Relaxed structures from a DFT study of the etch step (*Si)3SiCl + H2O(g) → (*Si)2SiCl(OH) + *SiH (H2O breaking the Si-Si back bond) on Si(111), with one H on each top Si atom

They can include metastable forms, forms that only their symmetry keeps from distorting, and reference structures, such as a clean host or a free molecule. Many lattices were held, and may come from another functional. Learned potentials proposed many of the starting structures, and made any amorphous part.

A slab (1 Cl, 19 H, 1 O and 54 Si atoms), relaxed in r2SCAN+rVV10 with the first 27 atoms held:
75
Lattice="11.531 0 0 -5.7655 9.9861 0 0 0 27.5" pbc="T T F"
H 1.922 1.11 6
H 5.765 1.11 6
H 9.609 1.11 6
H 0 4.438 6
H 3.844 4.438 6
H 7.687 4.438 6
H -1.922 7.767 6
H 1.922 7.767 6
H 5.766 7.767 6
Si 1.922 1.11 7.496
Si 5.765 1.11 7.496
Si 9.609 1.11 7.496
Si 0 4.438 7.496
Si 3.844 4.438 7.496
Si 7.687 4.438 7.496
Si -1.922 7.767 7.496
Si 1.922 7.767 7.496
Si 5.766 7.767 7.496
Si 0 0 8.28
Si 3.844 0 8.28
Si 7.687 0 8.28
Si -1.922 3.329 8.28
Si 1.922 3.329 8.28
Si 5.766 3.329 8.28
Si -3.844 6.657 8.28
Si 0 6.657 8.28
Si 3.844 6.657 8.28
Si 0 0.001 10.627
Si 7.689 0.004 10.63
Si 1.92 3.328 10.628
Si 5.77 3.326 10.629
Si 9.607 3.327 10.63
Si -3.839 6.658 10.626
Si 0.002 6.657 10.626
Si 3.844 6.66 10.627
Si -1.921 9.983 10.626
Si -0.001 2.219 11.415
Si 3.844 2.218 11.403
Si 7.688 2.219 11.434
Si -1.918 5.547 11.41
Si 1.926 5.546 11.414
Si 5.767 5.548 11.402
Si -3.844 8.876 11.412
Si 0.004 8.875 11.408
Si 3.844 8.878 11.414
Si 5.785 5.557 13.749
Si -0.004 2.218 13.765
Si 3.844 2.202 13.752
Si 7.686 2.223 13.793
Si -1.916 5.548 13.758
Si 1.92 5.55 13.769
Si -3.841 8.875 13.762
Si 0.003 8.872 13.755
Si 3.845 8.882 13.764
Si 1.917 1.108 14.525
Si 5.762 1.098 14.527
Si 9.61 1.11 14.541
Si 0.001 4.434 14.531
Si 3.861 4.432 14.476
Si 7.697 4.45 14.536
Si -1.917 7.765 14.52
Si 1.927 7.771 14.528
Si 5.765 7.771 14.525
H 1.923 1.103 16.019
H 5.722 1.063 16.018
H 9.626 1.1 16.034
H -0.005 4.438 16.025
H 7.703 4.505 16.024
H -1.914 7.768 16.016
H 1.917 7.782 16.023
H 5.771 7.764 16.02
Cl 3.904 4.416 16.576
H 6.304 3.088 17.559
O 7.155 2.682 17.762
H 6.933 1.913 18.296

A slab (1 Cl, 19 H, 1 O and 54 Si atoms), relaxed in r2SCAN+rVV10 with the first 27 atoms held:
75
Lattice="11.531 0 0 -5.7655 9.9861 0 0 0 27.5" pbc="T T F"
H 1.922 1.11 6
H 5.765 1.11 6
H 9.609 1.11 6
H 0 4.438 6
H 3.844 4.438 6
H 7.687 4.438 6
H -1.922 7.767 6
H 1.922 7.767 6
H 5.766 7.767 6
Si 1.922 1.11 7.496
Si 5.765 1.11 7.496
Si 9.609 1.11 7.496
Si 0 4.438 7.496
Si 3.844 4.438 7.496
Si 7.687 4.438 7.496
Si -1.922 7.767 7.496
Si 1.922 7.767 7.496
Si 5.766 7.767 7.496
Si 0 0 8.28
Si 3.844 0 8.28
Si 7.687 0 8.28
Si -1.922 3.329 8.28
Si 1.922 3.329 8.28
Si 5.766 3.329 8.28
Si -3.844 6.657 8.28
Si 0 6.657 8.28
Si 3.844 6.657 8.28
Si 0.001 -0.001 10.627
Si 7.689 0.002 10.63
Si 1.92 3.326 10.627
Si 5.77 3.325 10.628
Si 9.608 3.327 10.629
Si -3.84 6.657 10.627
Si -0.001 6.658 10.626
Si 3.845 6.66 10.627
Si -1.921 9.982 10.627
Si -0.001 2.218 11.415
Si 3.845 2.218 11.406
Si 7.689 2.218 11.427
Si -1.92 5.545 11.413
Si 1.925 5.546 11.404
Si 5.767 5.546 11.406
Si -3.844 8.876 11.416
Si 0.003 8.876 11.412
Si 3.846 8.877 11.416
Si -0.002 2.216 13.766
Si 3.847 2.199 13.756
Si 7.687 2.219 13.782
Si -1.918 5.547 13.761
Si 1.915 5.553 13.755
Si 5.784 5.553 13.756
Si -3.842 8.874 13.767
Si 0.002 8.875 13.761
Si 3.846 8.878 13.768
Si 1.919 1.108 14.529
Si 5.768 1.1 14.538
Si 9.611 1.108 14.538
Si 0.003 4.434 14.526
Si 3.85 4.433 14.466
Si 7.697 4.439 14.537
Si -1.917 7.764 14.524
Si 1.925 7.768 14.529
Si 5.766 7.767 14.531
H 1.926 1.108 16.023
H 5.746 1.081 16.029
H 9.619 1.105 16.031
H 0.013 4.444 16.02
H 7.699 4.462 16.029
H -1.916 7.763 16.019
H 1.919 7.764 16.023
H 5.772 7.751 16.026
Cl 3.83 4.439 16.572
H 5.74 3.162 17.503
O 6.514 2.745 17.904
H 6.716 3.307 18.658

A slab (1 Cl, 19 H, 1 O and 54 Si atoms), relaxed in r2SCAN+rVV10 with the first 27 atoms held:
75
Lattice="11.531 0 0 -5.7655 9.9861 0 0 0 27.5" pbc="T T F"
H 1.922 1.11 6
H 5.765 1.11 6
H 9.609 1.11 6
H 0 4.438 6
H 3.844 4.438 6
H 7.687 4.438 6
H -1.922 7.767 6
H 1.922 7.767 6
H 5.766 7.767 6
Si 1.922 1.11 7.496
Si 5.765 1.11 7.496
Si 9.609 1.11 7.496
Si 0 4.438 7.496
Si 3.844 4.438 7.496
Si 7.687 4.438 7.496
Si -1.922 7.767 7.496
Si 1.922 7.767 7.496
Si 5.766 7.767 7.496
Si 0 0 8.28
Si 3.844 0 8.28
Si 7.687 0 8.28
Si -1.922 3.329 8.28
Si 1.922 3.329 8.28
Si 5.766 3.329 8.28
Si -3.844 6.657 8.28
Si 0 6.657 8.28
Si 3.844 6.657 8.28
Si 0.001 0.002 10.628
Si 7.688 0 10.629
Si -1.919 3.327 10.629
Si 1.92 3.327 10.628
Si 5.769 3.326 10.627
Si -3.841 6.657 10.626
Si -0.002 6.659 10.628
Si 3.844 6.66 10.627
Si -1.921 9.983 10.627
Si 0.002 2.218 11.425
Si 3.845 2.218 11.407
Si 7.691 2.218 11.417
Si -1.922 5.546 11.412
Si 1.924 5.547 11.406
Si 5.766 5.547 11.406
Si -3.843 8.875 11.412
Si 0.002 8.877 11.416
Si 3.846 8.878 11.415
Si 0.007 2.218 13.78
Si 3.845 2.2 13.757
Si 7.693 2.217 13.767
Si -1.92 5.546 13.76
Si 1.911 5.553 13.757
Si 5.779 5.554 13.756
Si -3.84 8.874 13.761
Si 0.002 8.876 13.766
Si 3.848 8.879 13.766
Si 1.925 1.1 14.538
Si 5.773 1.108 14.531
Si 9.614 1.109 14.536
Si -0.002 4.439 14.534
Si 3.846 4.434 14.468
Si 7.692 4.435 14.528
Si -1.919 7.763 14.525
Si 1.928 7.77 14.529
Si 5.768 7.769 14.529
H 1.945 1.079 16.028
H 5.765 1.106 16.025
H 9.607 1.105 16.029
H 7.685 4.445 16.022
H -0.005 4.462 16.025
H -1.92 7.758 16.02
H 1.923 7.763 16.023
H 5.774 7.764 16.023
Cl 3.866 4.441 16.574
H 1.923 3.203 17.524
O 1.172 2.735 17.911
H 0.966 3.236 18.705

A slab (1 Cl, 19 H, 1 O and 54 Si atoms), relaxed in r2SCAN+rVV10 with the first 27 atoms held:
75
Lattice="11.531 0 0 -5.7655 9.9861 0 0 0 27.5" pbc="T T F"
H 1.922 1.11 6
H 5.765 1.11 6
H 9.609 1.11 6
H 0 4.438 6
H 3.844 4.438 6
H 7.687 4.438 6
H -1.922 7.767 6
H 1.922 7.767 6
H 5.766 7.767 6
Si 1.922 1.11 7.496
Si 5.765 1.11 7.496
Si 9.609 1.11 7.496
Si 0 4.438 7.496
Si 3.844 4.438 7.496
Si 7.687 4.438 7.496
Si -1.922 7.767 7.496
Si 1.922 7.767 7.496
Si 5.766 7.767 7.496
Si 0 0 8.28
Si 3.844 0 8.28
Si 7.687 0 8.28
Si -1.922 3.329 8.28
Si 1.922 3.329 8.28
Si 5.766 3.329 8.28
Si -3.844 6.657 8.28
Si 0 6.657 8.28
Si 3.844 6.657 8.28
Si 7.69 -0.001 10.629
Si -1.922 3.328 10.629
Si 1.92 3.327 10.627
Si 5.769 3.327 10.627
Si -3.841 6.657 10.627
Si -0.002 6.658 10.628
Si 3.844 6.66 10.628
Si -5.765 9.984 10.628
Si -1.92 9.982 10.625
Si 0 2.217 11.414
Si 3.845 2.218 11.401
Si 7.69 2.217 11.419
Si -1.922 5.545 11.417
Si 1.923 5.547 11.408
Si 5.766 5.547 11.408
Si -3.842 8.876 11.412
Si 0.003 8.877 11.415
Si 3.846 8.876 11.422
Si 3.846 2.201 13.749
Si -0.001 2.214 13.765
Si 7.692 2.215 13.77
Si -1.921 5.546 13.768
Si 1.912 5.553 13.759
Si 5.78 5.556 13.759
Si -3.84 8.874 13.76
Si 0.004 8.873 13.765
Si 3.847 8.871 13.775
Si 1.922 1.107 14.524
Si 5.77 1.106 14.529
Si 9.612 1.104 14.535
Si 0 4.431 14.53
Si 3.848 4.432 14.466
Si 7.69 4.434 14.533
Si -1.919 7.766 14.525
Si 1.924 7.767 14.539
Si 5.773 7.769 14.536
H 1.936 1.11 16.018
H 5.754 1.11 16.022
H 9.614 1.108 16.029
H 0 4.435 16.024
H 7.68 4.447 16.028
H -1.921 7.768 16.02
H 1.907 7.759 16.031
H 5.788 7.765 16.028
Cl 3.842 4.383 16.572
H 3.73 6.647 17.532
O 3.84 7.505 17.961
H 4.472 7.331 18.666

A slab (1 Cl, 19 H, 1 O and 54 Si atoms), relaxed in r2SCAN+rVV10 with the first 27 atoms held:
75
Lattice="11.531 0 0 -5.7655 9.9861 0 0 0 27.5" pbc="T T F"
H 1.922 1.11 6
H 5.765 1.11 6
H 9.609 1.11 6
H 0 4.438 6
H 3.844 4.438 6
H 7.687 4.438 6
H -1.922 7.767 6
H 1.922 7.767 6
H 5.766 7.767 6
Si 1.922 1.11 7.496
Si 5.765 1.11 7.496
Si 9.609 1.11 7.496
Si 0 4.438 7.496
Si 3.844 4.438 7.496
Si 7.687 4.438 7.496
Si -1.922 7.767 7.496
Si 1.922 7.767 7.496
Si 5.766 7.767 7.496
Si 0 0 8.28
Si 3.844 0 8.28
Si 7.687 0 8.28
Si -1.922 3.329 8.28
Si 1.922 3.329 8.28
Si 5.766 3.329 8.28
Si -3.844 6.657 8.28
Si 0 6.657 8.28
Si 3.844 6.657 8.28
Si 3.851 0.037 10.645
Si 11.518 0 10.625
Si 1.916 3.325 10.648
Si 5.761 3.334 10.632
Si 9.603 3.318 10.626
Si 0.034 6.646 10.645
Si -3.791 6.689 10.576
Si 3.843 6.652 10.631
Si 1.912 9.981 10.629
Si 5.83 5.587 11.293
Si -0.01 2.213 11.432
Si 7.675 2.213 11.413
Si -1.912 5.544 11.373
Si -3.842 8.888 11.374
Si -0.009 8.872 11.42
Si 3.832 8.869 11.414
Si 3.836 2.256 11.5
Si 1.949 5.521 11.498
Si 5.842 5.591 13.6
H 4.539 4.832 13.676
Si -1.994 5.531 13.701
Si -3.895 8.819 13.702
Si -0.041 2.195 13.788
Si 7.641 2.189 13.763
Si -0.041 8.853 13.77
Si 3.794 8.851 13.765
Si 3.773 2.168 13.891
Si 1.846 5.509 13.889
Si 1.844 0.998 14.535
Si 9.563 1.083 14.531
Si -0.133 4.426 14.533
Si 7.639 4.413 14.49
Si -1.976 7.734 14.495
Si 5.718 7.734 14.493
Si 5.735 1.074 14.566
Si 1.876 7.755 14.566
Si 3.399 4.179 15.101
H 1.802 0.843 16.015
H 9.561 1.081 16.026
H -0.289 4.466 16.014
H 7.636 4.485 15.98
O 4.634 4.891 15.963
H -1.998 7.72 15.99
H 5.779 7.696 15.982
H 5.801 1.048 16.06
H 1.886 7.821 16.059
Cl 2.289 3.54 16.804
H 4.511 4.817 16.916

A slab (1 Cl, 19 H, 1 O and 54 Si atoms), relaxed in r2SCAN+rVV10 with the first 27 atoms held:
75
Lattice="11.531 0 0 -5.7655 9.9861 0 0 0 27.5" pbc="T T F"
H 1.922 1.11 6
H 5.765 1.11 6
H 9.609 1.11 6
H 0 4.438 6
H 3.844 4.438 6
H 7.687 4.438 6
H -1.922 7.767 6
H 1.922 7.767 6
H 5.766 7.767 6
Si 1.922 1.11 7.496
Si 5.765 1.11 7.496
Si 9.609 1.11 7.496
Si 0 4.438 7.496
Si 3.844 4.438 7.496
Si 7.687 4.438 7.496
Si -1.922 7.767 7.496
Si 1.922 7.767 7.496
Si 5.766 7.767 7.496
Si 0 0 8.28
Si 3.844 0 8.28
Si 7.687 0 8.28
Si -1.922 3.329 8.28
Si 1.922 3.329 8.28
Si 5.766 3.329 8.28
Si -3.844 6.657 8.28
Si 0 6.657 8.28
Si 3.844 6.657 8.28
Si 3.851 0.043 10.649
Si 11.517 0.002 10.626
Si 5.758 3.325 10.63
Si 9.604 3.316 10.627
Si 0.038 6.644 10.649
Si -3.784 6.69 10.57
Si 3.835 6.653 10.63
Si 1.909 9.982 10.628
Si 1.918 3.326 10.653
Si 5.829 5.585 11.254
Si -0.009 2.213 11.437
Si 7.676 2.213 11.417
Si -1.91 5.542 11.371
Si -3.841 8.887 11.368
Si -0.011 8.872 11.421
Si 3.83 8.872 11.409
Si 3.834 2.261 11.521
Si 1.951 5.518 11.516
Si 5.85 5.578 13.547
H 4.552 4.842 13.702
Si -1.994 5.531 13.697
Si -3.881 8.82 13.695
Si -0.04 2.193 13.794
Si 7.638 2.186 13.769
Si -0.044 8.861 13.771
Si 3.783 8.853 13.758
Si 3.771 2.194 13.925
Si 1.849 5.506 13.917
Si 5.719 7.732 14.445
Si 1.845 0.994 14.541
Si 9.564 1.082 14.533
Si -0.139 4.426 14.539
Si 7.638 4.416 14.481
Si -1.971 7.73 14.496
Si 5.73 1.079 14.579
Si 1.868 7.759 14.571
Si 3.339 4.164 15.213
H 5.756 7.634 15.942
H 1.789 0.788 16.013
H 9.561 1.072 16.028
H -0.324 4.476 16.015
H 7.602 4.509 15.97
H 4.897 5.675 15.96
H -2 7.718 15.991
H 5.812 1.041 16.07
H 1.889 7.841 16.063
O 4.502 4.823 16.177
Cl 2.168 3.437 16.792
